Relaxed structures: amorphous Zr70Si20Al10 oxynitride with 29% N

A learned potential made each cell by melting and quenching, and DFT then relaxed it at 0 K.

A cell of the glass, with its volume free (Al4N18O45Si7Zr26), relaxed in r2SCAN+rVV10:
100
Lattice="10.8088 0 0 0 10.8088 0 0 0 10.8088" pbc="T T T"
Al 9.024 8.05 0.147
O 7.357 7.363 0.205
N 4.312 5.222 0.268
Zr 3.411 9.234 0.282
N 5.212 2.498 0.495
N 6.945 4.714 0.721
O 4.594 0.126 0.924
O 8.517 2.024 0.879
Zr 0.475 10.335 1.049
O 1.122 5.714 1.332
Zr 5.482 6.654 1.328
O 1.666 8.833 1.554
N 9.479 9.043 1.636
Si 4.371 1.596 1.667
Zr 8.083 10.683 1.732
O 9.065 5.916 1.822
Zr 8.533 3.914 1.882
O 2.827 1.962 1.979
N 4.199 8.128 2.092
O 6.746 9.58 2.543
O 0.436 0.569 2.723
O 10.535 3.893 2.789
Si 0.696 5.273 2.838
O 4.785 5.412 2.989
O 6.818 6.973 3.037
O 5.192 1.493 3.122
Zr 8.986 7.313 3.223
Zr 1.476 2.44 3.406
Zr 2.313 8.545 3.427
O 7.212 3.764 3.468
N 8.458 0.743 3.556
N 2.034 4.517 3.559
O 0.108 6.631 3.586
Zr 5.451 8.797 3.733
O 3.619 10.019 3.783
Si 3.415 5.376 3.914
Zr 7.021 1.928 4.384
N 3.065 6.961 4.412
Al 4.216 0.723 4.545
Zr 6.31 5.483 4.494
Zr 10.003 10.53 4.493
O 3.081 2.193 4.593
O 8.839 8.732 4.812
O 8.331 6.005 4.948
O 1.122 9.551 4.933
O 0.118 1.875 4.973
O 5.753 10.473 5.056
O 4.25 4.747 5.243
N 5.848 7.387 5.482
N 5.57 2.122 5.905
N 8.406 2.871 5.881
Al 3.967 3.064 5.87
O 3.402 0.368 6.187
Si 9.806 1.916 6.181
Zr 3.812 7.124 6.349
N 9.511 0.263 6.394
Zr 7.657 7.862 6.4
Zr 9.231 4.842 6.517
O 6.525 4.825 6.613
Zr 1.905 9.77 6.837
O 0.358 5.162 6.932
O 1.855 7.574 6.981
O 3.908 8.992 7.04
Zr 5.13 10.748 7.074
O 9.311 6.876 7.201
O 2.975 3.288 7.256
O 10.458 2.641 7.502
O 7.076 9.522 7.502
Zr 6.852 2.813 7.56
O 0.088 9.164 7.903
O 1.594 0.582 8.018
Zr 1.32 3.692 8.037
Si 5.823 5.497 7.996
N 4.189 5.901 7.952
Zr 0.287 7.194 8.123
O 5.296 1.595 8.332
Zr 9.136 10.43 8.342
O 8.639 4.276 8.361
N 6.87 6.795 8.357
N 7.931 1.443 8.787
N 6.126 4.219 9.126
O 4.986 10.044 9.204
O 1.309 5.375 9.371
Zr 6.508 8.597 9.438
O 8.674 8.776 9.385
Si 1.193 0.867 9.547
O 0.989 2.529 9.737
Zr 3.272 6.287 9.728
O 2.225 8 9.832
Zr 9.432 2.344 9.854
Zr 7.93 5.518 9.902
N 10.328 0.43 9.957
Zr 5.881 0.911 10.101
O 9.99 6.777 10.116
O 4.823 7.735 10.36
N 2.075 0.032 10.68
O 9.678 4.253 10.744
O 7.155 10.277 10.722
Si 5.518 4.068 10.78
Al 0.165 5.458 10.773

A cell of the glass, with its volume free (Al3N19O46Si8Zr27), relaxed in r2SCAN+rVV10:
103
Lattice="10.8706 0 0 0 10.8706 0 0 0 10.8706" pbc="T T T"
O 1.013 5.047 0.123
Zr 7.864 5.639 0.3
N 4.38 9.3 0.448
O 5.758 1.705 0.465
O 0.828 2.472 0.475
N 8.506 1.129 0.636
Zr 2.445 8.568 0.74
O 8.973 3.843 0.926
Zr 4.329 5.26 0.868
O 0.238 7.483 0.991
N 8.312 7.858 1.045
N 2.081 10.691 1.039
O 2.911 6.508 1.19
Zr 6.207 8.665 1.33
Zr 4.182 0.393 1.353
Si 7.026 1.252 1.393
Zr 0.307 0.603 1.81
O 9.982 9.717 1.752
Si 9.78 8.063 1.914
N 6.513 10.612 2.036
O 7.54 5.401 2.289
O 5.081 4.795 2.642
Zr 1.204 6.211 2.569
O 7.113 2.189 2.765
O 5.413 7.495 2.819
O 1.672 1.826 2.865
O 4.397 1.813 2.85
Zr 8.591 3.634 2.901
O 9.953 1.991 3.237
O 2.295 4.576 3.241
N 2.2 7.839 3.279
N 4.089 10.312 3.349
N 10.31 7.339 3.363
O 10.354 4.67 3.628
Zr 4.022 3.501 3.816
O 0.679 10.507 3.754
Zr 6.316 5.913 4.014
Zr 6.075 0.567 4.069
Zr 0.825 3.168 4.188
Zr 4.034 8.457 4.165
Zr 2.58 0.567 4.256
O 7.868 4.587 4.619
O 7.768 7.254 4.579
Zr 0.635 8.595 4.69
O 6.269 9.615 4.834
Zr 9.806 0.609 4.909
O 9.436 9.418 4.918
O 2.738 2.615 5.014
Zr 9.371 6.037 5.008
O 5.252 2.065 5.236
O 7.784 1.028 5.307
O 5.124 7.08 5.433
Al 7.767 8.861 5.377
O 2.594 9.387 5.372
N 4.923 4.577 5.496
N 0.49 1.75 5.581
O 0.579 6.651 5.608
O 1.352 4.275 6.176
O 3.02 0.633 6.268
Si 5.177 3.142 6.472
Si 4.613 5.934 6.547
Si 1.482 5.799 6.72
O 0.794 9.251 6.806
O 9.633 0.46 6.914
Si 2.252 10.184 6.942
N 8.868 5.994 6.998
N 3.038 6.469 7.014
Zr 1.981 2.363 7.051
O 7.82 8.789 7.096
O 6.643 3.097 7.24
Zr 7.848 1.245 7.563
N 4.014 2.898 7.686
N 5.629 5.618 7.886
O 3.429 9.48 7.851
Al 8.565 7.538 7.992
N 1.451 0.406 8.086
O 0.745 5.875 8.147
Zr 7.845 4.641 8.161
Al 3.107 7.79 8.348
Zr 10.463 10.211 8.304
O 6.018 0.84 8.566
N 8.82 2.784 8.567
O 4.852 7.94 8.877
O 8.519 10.746 8.953
O 1.44 2.968 9.087
Si 5.831 6.689 9.14
O 9.828 8.273 9.072
O 7.447 6.857 9.221
Zr 5.063 10.051 9.319
Zr 5.093 2.666 9.441
N 1.947 7.973 9.746
O 9.336 5.409 9.816
Zr 0.23 6.66 9.828
O 3.855 0.792 9.99
Zr 1.735 0.924 10.004
O 6.583 4.215 10.083
N 10.666 0.245 10.316
O 6.758 9.469 10.289
Zr 9.624 2.439 10.37
Si 1.769 3.692 10.562
N 3.475 3.664 10.751
O 5.688 6.533 10.839
Zr 8.716 10.013 10.816

A cell of the glass, with its volume free (Al4N18O43Si7Zr25), relaxed in r2SCAN+rVV10:
97
Lattice="10.7873 0 0 0 10.7873 0 0 0 10.7873" pbc="T T T"
Si 4.668 1.164 0.09
O 10.649 10.078 0.267
O 8.053 3.975 0.458
O 10.751 4.634 0.603
Zr 3.592 4.796 0.554
O 4.125 2.559 0.833
Zr 7.965 1.943 0.976
Si 0.549 6.152 1.042
O 1.465 1.427 1.121
Zr 6.75 5.466 1.138
O 2.818 8.573 1.081
O 4.172 0.134 1.266
O 8.145 9.338 1.412
O 5.651 8.674 1.653
N 1.997 5.748 1.862
Zr 0.063 2.841 1.97
O 10.184 6.729 2.031
N 4.947 5.275 2.195
Zr 9.968 9.975 2.165
O 6.844 2.717 2.431
N 9.409 1.241 2.473
Zr 3.135 1.562 2.472
Zr 3.892 9.155 2.569
N 7.575 6.46 2.841
Zr 7.109 8.434 2.995
O 0.639 9.089 3.054
O 1.75 2.89 3.194
Si 2.199 6.266 3.468
N 10.052 3.855 3.597
Zr 9.392 5.815 3.596
O 2.877 10.665 3.725
N 4.703 1.674 3.83
Si 6.17 2.465 3.883
Si 4.866 5.249 3.861
N 2.904 7.79 3.942
O 8.668 9.527 3.886
O 5.558 9.388 4.239
N 3.187 5.182 4.417
O 0.722 6.063 4.392
O 5.676 3.911 4.519
Zr 9.228 1.242 4.666
O 0.303 0.332 4.837
Zr 1.519 9.304 4.823
O 7.295 1.94 4.943
Zr 1.017 3.807 4.929
N 5.562 6.294 5.078
O 8.963 6.953 5.393
Al 8.918 8.936 5.543
Zr 3.808 1.167 5.612
O 10.639 8.671 5.751
Zr 3.603 6.778 5.883
Si 5.746 9.376 5.88
N 2.203 2.431 5.974
O 7.795 4.75 6.019
Al 7.247 6.597 5.969
O 7.166 8.503 6.023
N 10.134 2.507 6.084
O 8.799 10.566 6.275
O 2.5 10.509 6.486
Zr 5.713 4.457 6.602
Zr 0.175 6.766 6.574
O 1.938 7.698 6.609
O 4.546 8.492 6.579
N 5.443 0.06 6.738
Zr 0.774 1.055 6.781
O 1.202 4.896 6.806
O 4.54 2.673 7.013
Zr 8.628 3.369 7.277
O 4 5.344 7.426
O 6.493 6.252 7.557
Zr 2.569 3.683 7.828
Al 8.895 10.731 8.028
O 6.662 3.467 8.071
O 9.982 7.386 8.102
O 8.014 1.439 8.207
Zr 5.91 1.523 8.178
Zr 3.839 9.78 8.293
N 10.723 10.636 8.382
O 1.32 2.142 8.512
O 9.546 4.399 8.613
Zr 5.409 6.615 9.203
O 8.416 9.502 9.225
N 4.203 0.851 9.276
N 5.217 8.728 9.29
O 2.181 8.992 9.318
Zr 10.53 8.765 9.427
O 2.613 4.055 9.747
Zr 0.576 1.055 10.087
O 3.47 6.668 10.194
Al 9.563 3.986 10.269
O 5.37 4.896 10.369
N 6.989 6.991 10.525
Si 2.36 7.836 10.512
Zr 6.856 8.951 10.534
N 0.781 7.229 10.554
O 6.353 1.103 10.7
N 9.839 2.217 10.724

A cell of the glass, with its volume free (Al4N18O45Si7Zr26), relaxed in r2SCAN+rVV10:
100
Lattice="10.6892 0 0 0 10.6892 0 0 0 10.6892" pbc="T T T"
Zr 8.461 1.248 0.089
O 1.384 2.519 0.078
O 7.414 6.369 0.106
O 2.38 7.208 0.115
O 10.363 0.417 0.193
O 9.348 3.218 0.295
Al 1.432 0.69 0.623
O 10.083 7.833 0.588
Zr 5.299 3.353 0.679
O 1.561 9.501 0.667
O 6.635 1.823 0.757
N 7.708 9.938 0.981
Zr 1.685 4.226 1.319
O 4.36 1.688 1.681
Al 7.307 5.8 1.761
Zr 1.154 7.726 1.761
Si 9.521 3.596 1.892
O 8.974 5.153 1.997
Zr 5.979 0.21 2.076
O 6.25 4.413 2.155
O 1.876 1.052 2.311
O 4.502 9.625 2.439
N 8.574 2.371 2.588
N 0.332 3.363 2.61
O 2.015 5.962 2.599
Zr 8.517 8.952 2.635
Si 3.178 1.893 2.793
O 3.161 3.552 2.771
N 7.424 7.071 3.046
N 10.305 7.729 3.34
O 1.922 8.871 3.275
O 9.928 10.455 3.371
O 6.157 1.529 3.687
N 7.038 9.777 3.765
Zr 10.082 1.755 3.921
Zr 7.291 3.164 4.013
Zr 3.484 9.893 4.068
Zr 2.963 5.097 4.198
Zr 9.154 6.312 4.233
N 3.424 1.289 4.34
Zr 0.405 9.232 4.619
O 9.036 4.246 4.673
Zr 6.347 7.834 4.724
Al 6.93 0.462 5.062
N 8.376 1.699 5.215
O 4.523 3.648 5.206
N 4.39 6.3 5.19
O 4.824 9.145 5.295
O 1.745 4.247 5.371
O 6.788 4.887 5.421
N 8.216 7.673 5.465
Si 4.069 2.09 5.682
O 0.23 0.464 5.771
O 2.296 9.299 5.759
Si 5.239 5.024 5.972
O 5.479 1.313 6.096
O 10.238 5.887 6.283
O 10.631 8.354 6.339
O 7.396 10.389 6.708
Al 1.443 3.259 6.764
Zr 8.7 4.497 6.815
N 2.923 2.06 6.935
O 10.326 2.99 6.866
O 5.987 7.671 7.019
Zr 3.915 8.037 6.972
Zr 9.304 1.012 7.064
Si 0.329 7.019 7.205
Zr 1.965 10.671 7.315
O 1.925 6.686 7.404
Zr 8.316 8.308 7.381
O 7.271 3.177 7.548
N 5.104 4.851 7.649
O 7.88 6.175 7.935
N 4.032 9.957 7.921
Zr 5.672 0.441 7.966
O 9.497 9.952 8.165
O 0.916 1.393 8.398
Si 5.95 3.563 8.414
O 1.711 4.002 8.383
N 10.119 7.39 8.625
O 9.591 4.637 8.7
N 1.652 9.19 8.666
O 9.028 1.849 8.918
Zr 6.118 6.442 8.93
N 5.079 2.208 8.967
N 4.173 7.279 8.973
Zr 3.003 2.406 9.207
O 7.189 8.359 9.248
Zr 10.638 3.05 9.301
Zr 2.682 5.834 9.339
O 7.177 0.205 9.372
Zr 10.655 9.221 9.722
O 6.332 4.357 9.824
Zr 3.268 9.128 9.995
Zr 9.384 6.135 10.056
O 2.877 0.601 10.176
Si 6.831 9.557 10.268
N 3.473 4.206 10.524
O 0.582 5.247 10.637
O 5.265 9.658 10.621

A cell of the glass, with its volume free (Al4N18O45Si8Zr25), relaxed in r2SCAN+rVV10:
100
Lattice="10.6915 0 0 0 10.6915 0 0 0 10.6915" pbc="T T T"
O 1.942 0.178 0.132
Zr 6.077 0.077 0.157
O 8.207 4.376 0.343
O 6.996 8.898 0.379
O 2.31 8.298 0.51
O 6.018 2.22 0.575
O 0.998 2.677 0.593
Al 6.947 5.443 1.006
O 0.051 5.624 1.002
O 3.131 5.725 0.958
Al 8.984 0.652 1.112
N 8.292 6.886 1.1
Zr 0.536 9.338 1.142
O 4.16 3.476 1.746
Si 7.029 7.891 1.729
Zr 3.971 8.238 1.748
N 4.732 10.226 1.694
N 5.657 6.877 1.759
O 7.433 0.43 1.853
Si 5.69 2.873 2.036
Si 9.738 6.491 1.978
O 10.418 0.484 2.094
N 6.515 4.272 2.493
N 10.472 7.972 2.576
O 10.288 3.651 2.703
Zr 3.024 0.545 2.799
N 2.182 9.44 2.823
Zr 4.413 5.312 2.881
Al 10.593 1.973 2.999
O 5.485 1.829 3.259
O 1.624 1.998 3.327
N 7.289 8.6 3.254
Zr 6.299 10.461 3.414
N 9.26 5.804 3.55
O 3.534 7.067 3.474
O 1.303 5.685 3.605
Si 10.671 4.762 3.881
Zr 1.592 7.693 3.961
O 9.44 1.751 4.317
Zr 7.528 4.657 4.336
Zr 9.102 8.207 4.256
O 6.044 5.96 4.435
O 4.81 9.175 4.359
O 3.963 4.184 4.585
N 3.506 0.965 4.75
O 9.518 9.945 4.974
O 6.776 0.266 5.223
Zr 1.811 2.491 5.335
O 0.039 7.553 5.348
Zr 4.96 2.474 5.359
N 0.22 3.981 5.427
Zr 5.71 7.697 5.35
O 6.78 3.255 5.461
Si 9.716 0.762 5.55
O 2.374 8.541 5.804
O 7.724 7.818 5.986
N 0.66 0.977 6.07
Zr 3.742 10.116 6.051
O 8.459 5.405 6.388
N 3.247 2.993 6.825
O 8.772 0.907 6.891
O 5.078 1.056 6.947
O 4.842 6.426 6.855
Zr 3.245 5.081 6.957
O 1.428 5.924 6.967
O 5.382 9.088 6.95
Si 8.22 6.807 7.182
Zr 0.898 7.982 7.172
Zr 6.846 10.631 7.212
Zr 10.297 4.75 7.301
Si 1.082 0.451 7.625
N 2.72 0.064 7.824
O 9.704 7.035 7.867
O 0.152 9.781 7.898
Al 4.026 1.712 8.278
O 8.083 9.456 8.419
O 7.259 6.888 8.478
O 8.981 3.751 8.555
O 2.264 7.894 8.67
N 0.527 1.522 8.835
O 5.244 2.998 8.808
Zr 9.265 0.59 9.02
O 7.14 1.093 8.96
N 3.413 5.432 8.983
Zr 5.211 6.646 8.994
O 0.559 4.907 9.234
O 4.676 0.225 9.441
Zr 7.234 3.182 9.595
Zr 3.122 9.539 9.576
O 3.001 2.297 9.691
Zr 8.791 8.182 9.893
O 4.608 8.221 10.102
Si 1.562 1.68 10.163
N 5.897 5.084 10.19
Zr 4.122 4.019 10.316
Zr 1.716 6.367 10.289
O 0.056 7.802 10.332
N 8.931 1.986 10.582
Zr 10.102 3.815 10.622
N 9.487 9.965 10.68

A cell of the glass, with its volume free (Al3N19O46Si8Zr27), relaxed in r2SCAN+rVV10:
103
Lattice="10.8905 0 0 0 10.8905 0 0 0 10.8905" pbc="T T T"
Zr 7.775 5.789 0.257
O 3.626 3.74 0.499
Zr 1.919 5.634 0.612
Zr 10.43 7.996 0.604
Zr 7.879 1.042 0.707
O 1.539 1.95 0.65
Zr 10.516 2.994 0.676
O 6.175 6.921 0.935
Zr 1.049 10.781 0.925
O 3.144 10.806 1.054
O 6.311 4.293 1.318
O 3.55 6.814 1.252
O 10.06 0.888 1.37
O 0.01 6.127 1.412
O 5.655 1.034 1.539
Zr 3.771 1.752 1.473
Al 5.591 10.148 1.54
O 0.858 8.932 1.883
O 7.396 10.13 1.886
O 8.61 5.107 2.085
N 8.344 2.441 2.159
Zr 4.962 5.909 2.33
Si 7.516 3.879 2.426
O 9.231 8.311 2.517
O 1.849 4.917 2.578
O 10.835 3.279 2.729
O 4.908 9.171 2.772
O 0.767 0.237 3.038
Si 8.176 9.398 3.137
Zr 10.631 5.369 3.27
O 3.101 1.757 3.391
O 4.28 4.32 3.392
Zr 9.952 1.577 3.509
Zr 0.176 9.132 3.834
O 9.232 10.462 3.852
N 6.945 4.191 3.954
O 0.63 7.133 3.985
Zr 2.342 3.685 4.126
N 5.232 6.832 4.109
Al 2.012 0.635 4.194
Si 5.447 8.544 4.19
O 7.078 8.882 4.206
O 9.219 5.427 4.893
N 0.992 1.841 5.147
N 0.834 4.709 5.129
Zr 5.34 4.899 5.12
N 1.883 9.901 5.084
N 9.004 2.655 5.226
Si 8.171 4.203 5.153
O 10.038 8.381 5.544
N 4.662 9.405 5.534
O 6.338 0.881 5.706
N 3.592 4.01 5.906
Zr 0.615 6.61 6.017
Si 3.029 9.014 6.011
Al 7.529 2.016 6.268
O 2.559 7.427 6.276
Si 5.151 0.027 6.418
Zr 10.824 3.268 6.436
N 7.055 4.06 6.528
N 3.788 1.101 6.711
O 5.14 6.133 6.85
Zr 1.54 0.591 7
Si 3.577 2.756 7.039
O 7.995 7.38 7.042
Si 9.362 8.281 7.019
O 1.955 2.708 7.545
O 2.796 9.641 7.544
O 0.219 10.046 7.61
O 10.718 1.615 7.722
O 1.38 5.463 7.691
Zr 3.374 5.527 7.695
Zr 6.914 5.898 7.739
O 8.642 9.631 7.663
O 8.113 1.535 7.841
N 9.607 4.433 7.759
N 10.602 7.435 7.832
N 5.558 10.383 8.013
N 4.097 3.596 8.473
Zr 9.722 0.185 8.767
Zr 8.371 3.259 8.938
Zr 1.208 8.706 8.907
Zr 6.968 9.308 8.905
Zr 10.617 5.651 9.138
O 6.129 7.465 9.123
O 2.037 0.641 9.181
Zr 3.945 10.655 9.32
N 6.894 4.814 9.489
O 3.699 6.035 9.609
Zr 2.345 2.7 9.67
O 3.109 8.857 9.9
O 9.494 1.879 10.117
O 8.124 10.46 10.09
O 4.214 1.635 10.212
Zr 5.343 3.536 10.195
N 0.995 7.093 10.245
O 8.98 7.094 10.247
O 6.885 2.258 10.289
N 1.002 4.173 10.28
N 0.016 9.747 10.279
O 9.309 4.406 10.513
Zr 4.597 7.613 10.53
O 5.473 9.624 10.696
